Relaxed surfaces of YCaNiTaO6 (P21)

Miller indices refer to the conventional cell with roughly a = 5.4 Å, b = 5.6 Å, c = 7.7 Å, beta = 90.7°. A slab's termination, or an adsorbate's site, needn't be the most stable one. Unless it was free, the lattice is the bulk crystal's, which may come from another functional.

A (10-2) slab (24 Ca, 24 Ni, 144 O, 24 Ta and 24 Y atoms), relaxed in r2SCAN+U with the first 80 atoms held:
240
Lattice="5.6249 0 0 0 26.3647 0 0 0 35.0618" pbc="T T F"
O 4.45 7.081 14.603
O 4.45 20.264 14.603
O 2.586 4.953 14.77
O 2.586 18.135 14.77
O 1.736 7.559 14.903
O 1.736 20.742 14.903
Ca 5.321 11.974 15.105
Ca 5.321 25.156 15.105
Ta 0.01 2.134 15.219
Y 0.385 5.499 15.231
Ni 0.022 8.737 15.171
Ta 0.01 15.316 15.219
Y 0.385 18.682 15.231
Ni 0.022 21.92 15.171
O 3.872 9.759 15.517
O 3.029 12.424 15.504
O 3.872 22.941 15.517
O 3.029 25.606 15.504
O 1.139 10.33 15.867
O 1.139 23.513 15.867
O 3.951 2.714 16.035
O 3.951 15.896 16.035
O 0.217 0.621 16.397
O 1.06 3.286 16.385
O 0.217 13.803 16.397
O 1.06 16.468 16.385
Ni 2.834 4.307 16.73
Y 3.198 7.545 16.67
Ta 2.822 10.911 16.683
Ni 2.834 17.489 16.73
Y 3.198 20.727 16.67
Ta 2.822 24.093 16.683
Ca 2.508 1.071 16.796
Ca 2.508 14.253 16.796
O 4.549 5.485 16.998
O 4.549 18.667 16.998
O 5.399 8.091 17.131
O 5.399 21.274 17.131
O 1.637 5.963 17.299
O 1.637 19.145 17.299
O 4.45 11.429 17.763
O 4.45 24.612 17.763
O 2.586 9.301 17.93
O 2.586 22.483 17.93
O 1.736 11.907 18.063
O 1.736 25.09 18.063
Ca 5.321 3.139 18.266
Ni 0.022 13.085 18.332
Ca 5.321 16.322 18.266
Ni 0.022 26.268 18.332
Ta 0.01 6.482 18.379
Y 0.385 9.847 18.391
Ta 0.01 19.664 18.379
Y 0.385 23.03 18.391
O 3.872 0.924 18.677
O 3.029 3.589 18.665
O 3.872 14.107 18.677
O 3.029 16.772 18.665
O 1.139 1.496 19.027
O 1.139 14.678 19.027
O 3.951 7.062 19.195
O 3.951 20.244 19.195
O 1.06 7.634 19.545
O 1.06 20.816 19.545
O 0.217 4.969 19.558
O 0.217 18.151 19.558
Ta 2.822 2.076 19.843
Y 3.198 11.893 19.831
Ta 2.822 15.259 19.843
Y 3.198 25.075 19.831
Ni 2.834 8.655 19.891
Ni 2.834 21.838 19.891
Ca 2.508 5.419 19.956
Ca 2.508 18.601 19.956
O 4.549 9.833 20.159
O 4.549 23.015 20.159
O 5.399 12.439 20.292
O 5.399 25.622 20.292
O 1.637 10.311 20.459
O 1.637 23.493 20.459
O 0.092 8.416 7.656
O 0.092 21.598 7.656
O 4.439 11.758 8.401
O 4.439 24.941 8.401
O 1.555 12.112 8.568
O 1.555 25.294 8.568
Ca 5.313 3.263 8.748
O 0.493 5.354 8.69
Ca 5.313 16.445 8.748
O 0.493 18.537 8.69
Y 0.304 10.416 8.772
Y 0.304 23.598 8.772
Ta 5.564 7.113 8.922
Ta 5.564 20.295 8.922
Ni 0.033 0.076 8.951
Ni 0.033 13.258 8.951
O 4.008 1.256 9.158
O 4.008 14.438 9.158
O 3.211 3.87 9.262
O 3.211 17.053 9.262
O 1.115 1.754 9.553
O 1.115 14.936 9.553
O 3.959 7.241 9.873
O 3.959 20.424 9.873
Y 3.092 12.133 10.028
Y 3.092 25.316 10.028
Ta 2.843 2.271 10.227
O 1.165 7.658 10.207
Ta 2.843 15.454 10.227
O 1.164 20.841 10.207
Ca 2.433 5.547 10.475
Ca 2.433 18.73 10.475
Ni 2.831 8.846 10.616
Ni 2.83 22.028 10.616
O 4.52 9.981 10.653
O 4.519 23.163 10.652
O 1.627 10.443 10.855
O 5.383 12.632 10.871
O 1.627 23.625 10.855
O 5.383 25.814 10.871
O 4.481 2.826 11.48
O 4.482 16.009 11.48
O 2.618 0.727 11.568
O 2.618 13.91 11.568
O 1.722 3.371 11.671
O 1.722 16.554 11.671
Y 0.406 1.217 12.024
Ta 5.59 11.023 12.026
Y 0.406 14.399 12.024
Ta 5.59 24.206 12.026
Ni 0.008 4.366 12.147
Ca 5.319 7.676 12.081
Ni 0.008 17.548 12.147
Ca 5.319 20.859 12.081
O 3.912 5.477 12.33
O 3.912 18.66 12.33
O 3.026 8.124 12.435
O 3.026 21.307 12.434
O 1.144 5.979 12.665
O 1.145 19.161 12.665
O 4.011 11.556 12.979
O 4.011 24.738 12.979
O 0.238 9.493 13.23
O 1.114 12.101 13.195
O 0.237 22.675 13.23
O 1.114 25.283 13.195
Y 3.187 3.165 13.44
Y 3.187 16.347 13.44
Ta 2.824 6.555 13.544
Ni 2.852 13.157 13.513
Ta 2.824 19.737 13.543
Ni 2.852 26.34 13.513
Ca 2.472 9.996 13.663
Ca 2.472 23.178 13.663
O 4.555 1.165 13.823
O 4.555 14.347 13.823
O 5.371 3.775 14.008
O 5.371 16.958 14.008
O 1.624 1.645 14.102
O 1.624 14.827 14.102
O 4.436 2.565 20.959
O 4.437 15.747 20.96
O 2.558 0.435 21.054
O 2.558 13.617 21.054
O 1.743 3.045 21.238
O 1.743 16.228 21.238
Ca 5.284 7.397 21.399
Ca 5.284 20.579 21.399
Ni 0.039 4.235 21.549
Ta 0.012 10.837 21.518
Ni 0.039 17.417 21.549
Ta 0.012 24.02 21.518
Y 0.374 1.046 21.622
Y 0.374 14.228 21.621
O 3.05 7.9 21.832
O 3.05 21.082 21.832
O 3.927 5.292 21.866
O 3.926 18.474 21.867
O 1.199 5.837 22.082
O 1.199 19.019 22.082
O 3.957 11.414 22.397
O 3.957 24.596 22.397
O 0.213 9.268 22.627
O 0.213 22.45 22.627
O 1.1 11.915 22.731
O 1.1 25.097 22.731
Ni 2.821 13.026 22.914
Ni 2.821 26.209 22.914
Y 3.218 2.994 23.037
Ta 2.777 6.369 23.036
Ca 2.506 9.716 22.981
Y 3.218 16.176 23.038
Ta 2.777 19.551 23.036
Ca 2.506 22.898 22.98
O 4.534 0.839 23.391
O 4.535 14.021 23.391
O 5.431 3.483 23.494
O 5.431 16.665 23.494
O 1.669 1.384 23.582
O 1.669 14.566 23.582
O 2.57 4.761 24.19
O 4.439 6.95 24.206
O 2.57 17.943 24.19
O 4.439 20.132 24.206
O 1.707 7.412 24.409
Ni 0.018 8.547 24.446
O 1.707 20.594 24.409
Ni 0.018 21.729 24.446
Ca 5.246 11.845 24.587
Ca 5.245 25.027 24.587
Ta 0.03 1.939 24.835
Ta 0.031 15.121 24.835
O 3.977 9.734 24.855
O 3.977 22.916 24.855
Y 0.28 5.259 25.034
Y 0.28 18.441 25.034
O 1.147 10.151 25.189
O 1.146 23.333 25.189
O 3.928 2.456 25.509
O 3.928 15.639 25.509
O 0.398 0.34 25.8
O 0.398 13.522 25.8
O 1.196 2.954 25.904
O 1.196 16.136 25.904
Ni 2.845 4.134 26.111
Ta 2.752 10.279 26.14
Ni 2.845 17.316 26.111
Ta 2.752 23.462 26.14
Ca 2.5 0.947 26.313
Y 3.116 6.977 26.289
Ca 2.5 14.129 26.314
Y 3.116 20.159 26.289
O 3.306 12.038 26.372
O 3.306 25.22 26.372
O 4.368 5.281 26.493
O 4.368 18.463 26.493
O 1.627 5.634 26.661
O 1.627 18.817 26.661
O 2.904 8.976 27.406
O 2.904 22.159 27.406

A (102) slab (24 Ca, 24 Ni, 144 O, 24 Ta and 24 Y atoms), relaxed in r2SCAN+U with the first 80 atoms held:
240
Lattice="5.6249 0 0 0 26.6488 0 0 0 35.6184" pbc="T T F"
O 1.06 1.782 14.763
O 1.06 15.107 14.763
O 3.951 1.27 15.195
O 3.029 4.042 15.196
O 3.951 14.594 15.195
O 3.029 17.366 15.196
Y 0.385 10.339 15.425
Y 0.385 23.664 15.425
Ta 0.01 0.312 15.488
Ca 5.321 3.521 15.497
Ni 0.022 6.933 15.461
Ta 0.01 13.637 15.488
Ca 5.321 16.846 15.497
Ni 0.022 20.258 15.461
O 1.637 12.448 15.639
O 1.637 25.772 15.639
O 2.586 9.729 15.798
O 2.586 23.054 15.798
O 4.549 12.012 15.997
O 4.549 25.336 15.997
O 1.736 6.307 16.494
O 1.736 19.631 16.494
O 5.399 8.589 16.693
O 5.399 21.913 16.693
O 4.45 5.871 16.853
O 4.45 19.195 16.853
Ca 2.508 1.473 16.995
Ta 2.822 4.682 17.003
Ni 2.834 11.385 17.03
Ca 2.508 14.797 16.995
Ta 2.822 18.006 17.003
Ni 2.834 24.709 17.03
Y 3.198 7.979 17.066
Y 3.198 21.304 17.066
O 0.217 0.952 17.296
O 1.139 3.724 17.296
O 0.217 14.277 17.296
O 1.139 17.049 17.296
O 3.872 3.212 17.728
O 3.872 16.536 17.728
O 1.06 10.734 17.89
O 1.06 24.059 17.89
O 3.951 10.222 18.322
O 3.029 12.994 18.323
O 3.951 23.546 18.322
O 3.029 26.318 18.323
Ni 0.022 2.561 18.588
Y 0.385 5.967 18.552
Ta 0.01 9.264 18.615
Ca 5.321 12.473 18.624
Ni 0.022 15.885 18.588
Y 0.385 19.291 18.552
Ta 0.01 22.589 18.615
Ca 5.321 25.798 18.624
O 1.637 8.075 18.766
O 1.637 21.4 18.766
O 2.586 5.357 18.925
O 2.586 18.681 18.925
O 4.549 7.64 19.124
O 4.549 20.964 19.124
O 1.736 1.934 19.621
O 1.736 15.259 19.621
O 5.399 4.217 19.82
O 5.399 17.541 19.82
O 4.45 1.498 19.979
O 4.45 14.823 19.979
Ta 2.822 0.309 20.13
Ca 2.508 10.425 20.122
Ta 2.822 13.634 20.13
Ca 2.508 23.749 20.122
Y 3.198 3.607 20.193
Ni 2.834 7.013 20.157
Y 3.198 16.931 20.193
Ni 2.834 20.337 20.157
O 0.217 9.904 20.423
O 1.139 12.676 20.423
O 0.217 23.229 20.423
O 1.139 26.001 20.423
O 3.872 12.164 20.855
O 3.872 25.488 20.855
Ni 2.642 11.069 8.138
Ni 2.643 24.393 8.138
O 0.93 10.535 8.507
O 0.931 23.859 8.508
O 4.005 10.088 8.937
O 3.054 12.745 8.868
O 4.006 23.412 8.936
O 3.055 26.069 8.868
O 1.473 7.872 9.223
O 1.474 21.196 9.224
Ta 5.577 9.017 9.408
Ca 5.304 12.301 9.404
Ta 5.578 22.341 9.409
Ca 5.304 25.625 9.405
O 2.551 5.09 9.534
Y 0.544 5.782 9.451
O 2.55 18.415 9.534
Y 0.543 19.106 9.452
O 4.568 7.414 9.752
O 4.568 20.738 9.752
O 1.767 1.72 10.321
O 1.766 15.044 10.321
O 5.32 4.078 10.467
O 5.319 17.403 10.467
O 4.455 1.2 10.572
O 4.455 14.524 10.571
Ta 2.831 0.179 10.678
Ni 2.894 6.783 10.696
Ta 2.831 13.503 10.678
Ni 2.893 20.108 10.696
Y 3.149 3.44 10.772
Y 3.148 16.764 10.772
Ca 2.516 10.258 10.902
Ca 2.516 23.583 10.901
O 1.181 12.39 11.033
O 1.182 25.714 11.033
O 0.215 9.62 11.132
O 0.215 22.944 11.132
O 3.911 11.946 11.444
O 3.911 25.27 11.444
O 1.053 6.163 11.618
O 1.053 19.487 11.619
O 3.945 5.689 12.105
O 3.03 8.399 12.072
O 3.944 19.014 12.105
O 3.03 21.723 12.072
Y 0.386 1.389 12.213
Y 0.386 14.713 12.213
Ta 5.591 4.634 12.363
Ni 0.014 11.333 12.368
Ta 5.59 17.958 12.363
Ni 0.014 24.657 12.368
O 1.636 3.519 12.516
Ca 5.278 7.793 12.487
O 1.635 16.843 12.516
Ca 5.277 21.117 12.487
O 2.57 0.744 12.66
O 2.569 14.069 12.66
O 4.537 3.049 12.879
O 4.536 16.373 12.879
O 1.746 10.669 13.348
O 1.746 23.994 13.348
O 5.4 12.973 13.559
O 5.4 26.297 13.559
O 4.451 10.235 13.728
O 4.45 23.559 13.728
Ni 2.819 2.413 13.896
Ca 2.484 5.833 13.862
Ta 2.823 9.05 13.89
Y 3.196 12.372 13.919
Ni 2.818 15.738 13.896
Ca 2.483 19.157 13.861
Ta 2.823 22.374 13.89
Y 3.196 25.697 13.918
O 0.198 5.351 14.156
O 1.143 8.1 14.19
O 0.197 18.675 14.157
O 1.142 21.424 14.19
O 3.873 7.578 14.604
O 3.873 20.903 14.604
O 1.06 6.368 21.015
O 1.061 19.692 21.014
O 3.955 5.846 21.428
O 3.955 19.171 21.428
O 3.01 8.595 21.462
O 3.01 21.919 21.462
Y 0.383 1.574 21.7
Ta 0.011 4.896 21.729
Ni 0.006 11.533 21.723
Y 0.383 14.898 21.7
Ta 0.011 18.221 21.729
Ni 0.006 24.857 21.723
Ca 5.295 8.113 21.757
Ca 5.296 21.438 21.756
O 1.638 3.712 21.89
O 1.638 17.036 21.89
O 2.587 0.973 22.059
O 2.587 14.297 22.059
O 4.558 3.277 22.27
O 4.558 16.601 22.271
O 1.724 10.898 22.74
O 1.725 24.222 22.739
O 5.381 13.202 22.959
O 5.382 26.526 22.959
Ca 2.465 6.153 23.132
O 4.448 10.427 23.102
Ca 2.465 19.478 23.132
O 4.448 23.751 23.102
Ni 2.827 2.613 23.25
Ta 2.778 9.313 23.255
Ni 2.827 15.938 23.25
Ta 2.778 22.637 23.255
Y 3.198 12.558 23.405
Y 3.199 25.882 23.405
O 0.217 5.547 23.546
O 1.132 8.257 23.514
O 0.218 18.872 23.546
O 1.132 21.581 23.513
O 3.865 7.784 24
O 3.866 21.108 24
O 1.099 2 24.174
O 1.098 15.325 24.174
O 3.027 4.326 24.486
O 3.027 17.651 24.486
O 3.994 1.556 24.585
O 3.994 14.881 24.585
Ca 5.328 3.688 24.717
Ca 5.328 17.012 24.717
Y 0.336 10.506 24.847
Y 0.336 23.831 24.847
Ta 0.019 0.443 24.94
Ni 0.081 7.163 24.923
Ta 0.019 13.767 24.94
Ni 0.081 20.487 24.922
O 1.642 12.746 25.047
O 1.643 26.071 25.047
O 2.507 9.868 25.151
O 2.507 23.192 25.151
O 4.579 12.226 25.297
O 4.579 25.551 25.297
O 1.756 6.533 25.866
O 1.756 19.857 25.866
O 5.363 8.856 26.085
O 5.363 22.18 26.084
Ca 2.492 1.645 26.214
Ta 2.765 4.929 26.21
Y 3.355 8.165 26.167
Ca 2.491 14.969 26.214
Ta 2.765 18.253 26.21
Y 3.356 21.489 26.167
O 4.286 6.075 26.394
O 4.286 19.398 26.395
O 1.193 3.858 26.682
O 1.192 17.183 26.682
O 0.242 1.201 26.75
O 0.242 14.526 26.75
O 3.744 3.412 27.11
O 3.742 16.735 27.111
Ni 5.455 2.877 27.481
Ni 5.454 16.202 27.48

A (11-2) slab (24 Ca, 24 Ni, 144 O, 24 Ta and 24 Y atoms), relaxed in r2SCAN+U with the first 92 atoms held:
240
Lattice="10.9394 0 0 -0.5879 15.5495 0 0 0 32.2444" pbc="T T F"
O 8.442 1.492 13.062
O 8.148 9.267 13.062
O 3.063 0.642 13.161
O 0.592 5.51 13.171
O 2.769 8.417 13.161
O 0.298 13.284 13.171
O 5.938 0.501 13.595
O 8.942 4.536 13.573
O 5.644 8.276 13.595
O 8.648 12.311 13.573
O 3.619 5.389 13.68
O 3.325 13.164 13.68
O 0.296 0.882 13.771
O 0.002 8.656 13.771
O 2.018 3.042 14.194
O 1.724 10.816 14.194
Ca 10.305 2.918 14.545
Ca 10.011 10.693 14.545
Ca 10.105 6.7 14.641
Ca 9.811 14.474 14.641
Ta 1.964 1.162 14.696
O 6.747 3.002 14.653
Ni 7.305 5.046 14.744
O 7.816 7.048 14.685
Ta 1.671 8.936 14.696
O 6.453 10.777 14.653
Ni 7.011 12.821 14.744
O 7.522 14.822 14.685
Ta 7.478 1.123 14.798
Ni 1.831 5.03 14.762
Ta 7.184 8.897 14.798
Ni 1.537 12.805 14.762
Y 4.486 3.416 14.87
Y 4.192 11.191 14.87
Y 4.276 7.172 14.992
Y 3.982 14.947 14.992
O 1.823 7.038 15.368
O 1.529 14.813 15.368
O 3.746 1.452 15.669
O 3.452 9.226 15.669
O 5.549 5.452 15.818
O 5.256 13.227 15.818
O 8.933 1.695 15.927
O 0.171 4.602 15.916
O 8.639 9.47 15.927
O -0.123 12.377 15.916
O 6.344 0.721 16.328
O 3.046 4.461 16.35
O 6.05 8.496 16.328
O 2.752 12.236 16.35
O 1.021 1.574 16.436
O 0.727 9.349 16.436
O 8.343 4.842 16.526
O 8.049 12.617 16.526
O 10.065 7.002 16.95
O 9.772 14.777 16.95
Ca 7.413 6.878 17.301
Ca 7.119 14.653 17.301
Ca 7.507 2.885 17.397
O 5.218 3.233 17.44
O 3.855 6.962 17.408
Ca 7.213 10.66 17.397
O 4.924 11.008 17.44
O 3.561 14.737 17.408
Ni 4.707 1.232 17.499
Ni 10.172 1.215 17.518
Ta 10.012 5.122 17.452
Ni 4.413 9.006 17.499
Ni 9.878 8.99 17.518
Ta 9.718 12.897 17.452
Ta 4.585 5.083 17.553
Y 1.594 7.376 17.625
Ta 4.291 12.858 17.553
Y 1.3 15.151 17.625
Y 1.677 3.358 17.748
Y 1.384 11.132 17.748
O 10.164 3.223 18.124
O 9.87 10.998 18.124
O 0.854 5.412 18.424
O 0.56 13.187 18.424
O 2.951 1.638 18.573
O 2.657 9.413 18.573
O 8.512 0.787 18.671
O 6.041 5.655 18.682
O 8.218 8.562 18.671
O 5.747 13.43 18.682
O 0.448 0.647 19.105
O 3.452 4.681 19.084
O 0.154 8.421 19.105
O 3.158 12.456 19.084
O 9.068 5.534 19.191
O 8.774 13.309 19.191
O 8.643 0.393 7.638
O 8.349 8.168 7.638
O 0.61 0.346 8.073
O 0.316 8.121 8.073
O 5.728 0.796 8.251
O 9.125 5.015 8.334
O 5.434 8.57 8.251
O 8.831 12.79 8.334
O 7.449 2.926 8.757
O 7.155 10.701 8.757
Ta 7.508 1.014 8.903
Ta 7.214 8.789 8.903
Y 9.647 6.956 9.029
Y 9.353 14.731 9.028
O 1.345 2.894 9.207
O 1.051 10.669 9.207
Ta 1.821 0.902 9.335
Ca 5.086 2.652 9.318
Ni 7.418 4.866 9.324
O 2.372 6.826 9.334
Ca 4.667 6.825 9.285
Ta 1.527 8.677 9.335
Ca 4.792 10.426 9.318
Ni 7.124 12.641 9.324
O 2.078 14.601 9.334
Ca 4.373 14.6 9.285
Y 9.899 3.28 9.355
Y 9.605 11.055 9.355
Ni 1.768 4.88 9.496
Ni 1.474 12.655 9.496
O 7.172 6.878 9.764
O 6.878 14.652 9.764
O 9.182 1.239 10.137
O 8.888 9.013 10.137
O 5.513 4.666 10.215
O 5.219 12.441 10.215
O 3.491 1.485 10.3
O 0.067 5.339 10.297
O 3.197 9.259 10.3
O -0.227 13.114 10.297
O 0.902 0.611 10.901
O 6.442 1.465 10.941
O 8.509 4.285 10.904
O 0.608 8.385 10.901
O 6.148 9.24 10.941
O 8.215 12.06 10.904
O 2.876 4.661 11.076
O 2.582 12.436 11.076
O 4.55 6.889 11.523
O 4.256 14.664 11.523
Ca 1.99 6.731 11.826
Ca 1.696 14.506 11.826
Ni 10.144 1.077 11.938
Ca 2.04 2.699 11.857
O 10.69 3.099 11.909
Ta 4.598 5.007 11.941
Ni 9.85 8.851 11.938
Ca 1.746 10.474 11.857
O 10.397 10.874 11.909
Ta 4.304 12.781 11.941
Ni 4.714 1.084 11.998
Ta 10.052 4.985 12.028
O 9.312 6.817 11.963
Y 7.096 7.326 11.979
Ni 4.421 8.858 11.998
Ta 9.758 12.759 12.028
O 9.018 14.592 11.963
Y 6.802 15.101 11.979
Y 7.195 3.157 12.252
Y 6.901 10.932 12.252
O 4.744 3.104 12.577
O 4.45 10.878 12.577
O 6.359 5.276 12.843
O 6.065 13.051 12.843
O 5.735 1.001 19.317
O 5.441 8.776 19.317
O 7.425 3.17 19.721
O 7.131 10.945 19.721
Ca 4.81 3.041 19.953
Ca 4.516 10.816 19.953
Ca 4.592 6.846 20.148
Ca 4.298 14.621 20.148
Ta 7.446 1.291 20.189
O 1.276 3.158 20.191
Ni 1.821 5.192 20.218
O 2.323 7.212 20.228
Ta 7.152 9.066 20.189
O 0.982 10.933 20.191
Ni 1.527 12.966 20.218
O 2.029 14.986 20.228
Ta 1.938 1.282 20.305
Ni 7.323 5.174 20.255
Ta 1.644 9.057 20.305
Ni 7.029 12.949 20.255
Y 9.925 3.612 20.443
Y 9.631 11.387 20.443
Y 9.747 7.219 20.531
Y 9.453 14.993 20.531
O 7.302 7.16 20.897
O 7.008 14.934 20.897
O 9.22 1.545 21.119
O 8.926 9.32 21.119
O 5.585 4.868 21.243
O 5.291 12.643 21.243
O 0.12 5.568 21.307
O -0.174 13.343 21.307
O 3.409 1.907 21.454
O 3.115 9.682 21.455
O 0.91 0.919 21.935
O 8.465 4.594 21.887
O 0.616 8.693 21.935
O 8.171 12.369 21.887
O 6.532 1.651 21.994
O 2.97 5.008 22.048
O 6.238 9.426 21.994
O 2.676 12.783 22.048
Ca 1.86 6.86 22.63
Ca 1.566 14.635 22.63
Ni 4.765 1.44 22.729
O 10.569 3.294 22.744
O 4.409 7.187 22.741
Ni 4.471 9.215 22.729
O 10.275 11.069 22.744
O 4.115 14.962 22.741
Ca 1.812 3.296 22.77
Ca 1.518 11.071 22.77
Ni 10.019 1.382 22.934
Ta 4.763 5.139 22.852
O 9.425 7.052 22.89
Ni 9.725 9.157 22.934
Ta 4.47 12.914 22.852
O 9.131 14.827 22.89
Y 7.246 7.491 23.13
Y 6.952 15.265 23.13
Ta 10.086 5.168 23.27
Ta 9.792 12.943 23.27
O 4.814 3.322 23.51
Y 7.443 3.415 23.49
O 4.52 11.096 23.51
Y 7.149 11.189 23.49
O 6.301 5.592 23.875
O 6.007 13.367 23.875
O 8.352 1.516 24.014
O 0.837 5.436 24.005
O 8.058 9.291 24.014
O 0.543 13.211 24.005
O 8.921 4.633 24.576
O 8.627 12.408 24.576

A (10-1) slab (12 Ca, 12 Ni, 72 O, 12 Ta and 12 Y atoms), relaxed in r2SCAN+U with the first 46 atoms held:
120
Lattice="5.6249 0 0 0 9.3825 0 0 0 41.9178" pbc="T T F"
O 3.872 4.38 15.837
O 4.549 8.903 15.881
Ni 2.834 0.539 16.531
Ni 0.022 5.225 16.506
O 1.06 1.384 17.2
O 1.736 6.244 17.156
Y 0.385 8.294 17.541
Ca 2.508 3.608 17.559
O 4.45 6.593 17.599
O 3.951 1.805 17.722
O 0.217 3.898 18.086
O 2.586 8.653 18.159
Ta 0.01 2.077 18.686
Ta 2.822 6.717 18.792
O 5.399 0.141 19.319
O 3.029 4.896 19.391
O 1.139 6.989 19.755
Y 3.198 0.5 19.937
O 1.637 2.201 19.878
Ca 5.321 5.185 19.919
O 4.549 2.55 20.322
O 3.872 7.41 20.277
Ni 0.022 8.255 20.947
Ni 2.834 3.569 20.971
O 1.06 4.414 21.641
O 1.736 9.274 21.596
O 4.45 0.24 22.04
Y 0.385 1.941 21.981
Ca 2.508 6.638 21.999
O 3.951 4.834 22.163
O 0.217 6.927 22.526
O 2.586 2.3 22.599
Ta 0.01 5.106 23.126
Ta 2.822 0.364 23.232
O 5.399 3.17 23.759
O 3.029 7.925 23.832
O 1.139 0.636 24.195
O 1.637 5.23 24.318
Y 3.198 3.529 24.377
Ca 5.321 8.215 24.359
O 3.872 1.056 24.718
O 4.549 5.579 24.762
Ni 0.022 1.902 25.387
Ni 2.834 6.598 25.412
O 1.736 2.92 26.037
O 1.06 7.443 26.081
O 0.784 4.258 8.145
Ni 2.645 4.182 8.175
O 1.892 0.294 8.372
Ca 2.579 7.415 8.532
O 3.868 5.433 8.663
Y 0.471 2.024 8.94
O 4.619 0.476 8.975
O 0.474 7.061 9.074
O 2.693 2.696 9.335
Ta 0.02 5.343 9.656
Ta 2.983 0.714 9.9
O 5.344 3.468 10.445
O 3.065 8.266 10.547
Ca 5.501 8.453 10.818
O 1.169 1.014 10.888
O 1.603 5.433 10.909
Y 3.224 3.828 11.237
O 4.555 5.866 11.29
O 3.837 1.472 11.51
Ni 2.845 6.893 12.041
Ni 0.014 2.198 12.124
O 1.036 7.717 12.712
O 1.693 3.227 12.775
Y 0.382 5.294 13.022
Ca 2.499 0.55 13.111
O 4.46 3.605 13.207
O 3.919 8.111 13.314
O 0.213 0.855 13.659
O 2.583 5.605 13.663
Ta 5.618 8.414 14.225
Ta 2.794 3.681 14.397
O 3.033 1.855 14.944
O 5.407 6.474 14.856
O 1.158 3.954 15.384
O 1.63 8.54 15.418
Ca 5.317 2.147 15.481
Y 3.194 6.85 15.475
Ca 2.505 0.293 26.437
Y 0.382 4.973 26.442
O 4.442 3.284 26.5
O 3.97 7.87 26.534
O 0.22 0.585 26.974
O 2.595 5.349 27.062
Ta 5.607 8.142 27.52
Ta 2.805 3.409 27.693
O 3.025 1.586 28.259
O 5.395 6.218 28.255
O 1.106 3.713 28.603
O 1.648 8.218 28.71
Ca 5.312 1.891 28.807
Y 3.195 6.529 28.896
O 4.505 8.597 29.143
O 3.849 4.106 29.206
Ni 2.827 0.243 29.794
Ni 0.033 4.93 29.877
O 1.024 0.969 30.408
O 1.743 5.958 30.628
Y 0.412 7.996 30.681
O 3.982 1.427 31.03
O 4.415 6.39 31.008
Ca 2.688 3.37 31.1
O 0.253 3.557 31.371
O 2.532 8.355 31.473
Ta 0.171 1.727 32.017
Ta 2.833 6.48 32.262
O 5.506 9.127 32.583
O 3.287 4.763 32.844
O 1.807 1.964 32.942
Y 3.284 0.417 32.978
O 1.056 6.391 33.255
Ca 5.391 4.408 33.385
O 4.705 2.146 33.546
Ni 5.458 7.641 33.743
O 3.597 7.565 33.773

A (10-1) slab (12 Ca, 12 Ni, 72 O, 12 Ta and 12 Y atoms), relaxed in r2SCAN+U with the first 46 atoms held:
120
Lattice="5.6249 0 0 0 9.3825 0 0 0 41.8366" pbc="T T F"
O 0.217 0.869 15.825
O 2.586 5.624 15.898
Ta 0.01 8.43 16.425
Ta 2.822 3.688 16.531
O 3.029 1.867 17.131
O 5.399 6.494 17.058
O 1.139 3.96 17.494
O 1.637 8.554 17.617
Ca 5.321 2.156 17.658
Y 3.198 6.853 17.676
O 3.872 4.38 18.016
O 4.549 8.903 18.061
Ni 2.834 0.539 18.71
Ni 0.022 5.225 18.686
O 1.736 6.244 19.335
O 1.06 1.384 19.38
Ca 2.508 3.608 19.739
Y 0.385 8.294 19.72
O 4.45 6.593 19.779
O 3.951 1.805 19.902
O 0.217 3.898 20.266
O 2.586 8.653 20.338
Ta 0.01 2.077 20.865
Ta 2.822 6.717 20.971
O 5.399 0.141 21.498
O 3.029 4.896 21.571
O 1.139 6.989 21.935
Y 3.198 0.5 22.116
O 1.637 2.201 22.058
Ca 5.321 5.185 22.098
O 4.549 2.55 22.501
O 3.872 7.41 22.457
Ni 0.022 8.255 23.126
Ni 2.834 3.569 23.151
O 1.06 4.414 23.82
O 1.736 9.274 23.776
O 4.45 0.24 24.219
Y 0.385 1.941 24.161
Ca 2.508 6.638 24.179
O 3.951 4.834 24.342
O 0.217 6.927 24.706
O 2.586 2.3 24.779
Ta 0.01 5.106 25.306
Ta 2.822 0.364 25.412
O 5.399 3.17 25.939
O 3.029 7.925 26.011
O 4.519 6.077 6.951
O 3.236 9.103 7.226
Ta 3.426 7.302 7.75
Ca 0.29 4.748 8.222
O 1.877 6.506 8.406
Y 3.108 1.29 8.762
O 1.624 2.825 8.777
O 4.445 3.067 9.107
O 4.217 7.575 9.403
Ni 2.854 3.91 9.958
Ni 5.607 8.629 10.165
O 1.648 0.308 10.325
O 1.027 4.801 10.508
Y 0.313 2.421 10.627
O 4.381 0.695 10.702
Ca 2.502 6.859 10.789
O 3.872 5.129 11.194
O 2.529 2.619 11.48
O 0.304 7.297 11.535
Ta 5.613 5.437 12.001
Ta 2.755 0.686 12.052
O 5.408 3.49 12.606
O 3.058 8.237 12.558
O 1.156 0.874 13.085
Y 3.2 3.851 13.239
O 1.61 5.513 13.221
Ca 5.253 8.525 13.33
O 3.881 1.316 13.502
O 4.547 5.911 13.67
Ni 0.025 2.2 14.208
Ni 2.818 6.898 14.249
O 1.74 3.19 14.899
O 1.078 7.752 14.952
Ca 2.502 0.605 15.28
O 4.447 3.546 15.328
Y 0.383 5.251 15.282
O 3.954 8.177 15.436
O 1.142 0.617 26.401
O 1.634 5.248 26.509
Y 3.196 3.543 26.554
Ca 5.315 8.189 26.556
O 3.891 1.042 26.885
O 4.552 5.604 26.938
Ni 0.006 1.896 27.587
Ni 2.837 6.594 27.629
O 1.734 2.883 28.167
O 1.068 7.478 28.334
Ca 2.44 0.269 28.507
O 4.423 3.281 28.615
Y 0.388 4.942 28.598
O 3.968 7.92 28.752
O 2.595 5.304 29.231
O 0.245 0.557 29.278
Ta 2.801 3.357 29.836
Ta 5.567 8.108 29.785
O 3.116 1.497 30.302
O 5.342 6.175 30.357
O 1.06 3.665 30.643
Ca 5.314 1.935 31.048
O 1.569 8.099 31.135
Y 3.125 6.373 31.21
O 3.839 3.993 31.329
O 4.46 8.486 31.512
Ni 2.795 0.165 31.672
Ni 0.042 4.884 31.879
O 1.404 1.219 32.434
O 1.633 5.727 32.73
O 4.436 5.969 33.059
Y 0.296 7.504 33.075
O 4.689 2.288 33.431
Ca 3.102 4.046 33.615
Ta 0.613 1.492 34.087
O 0.423 9.074 34.61
O 1.706 2.717 34.886
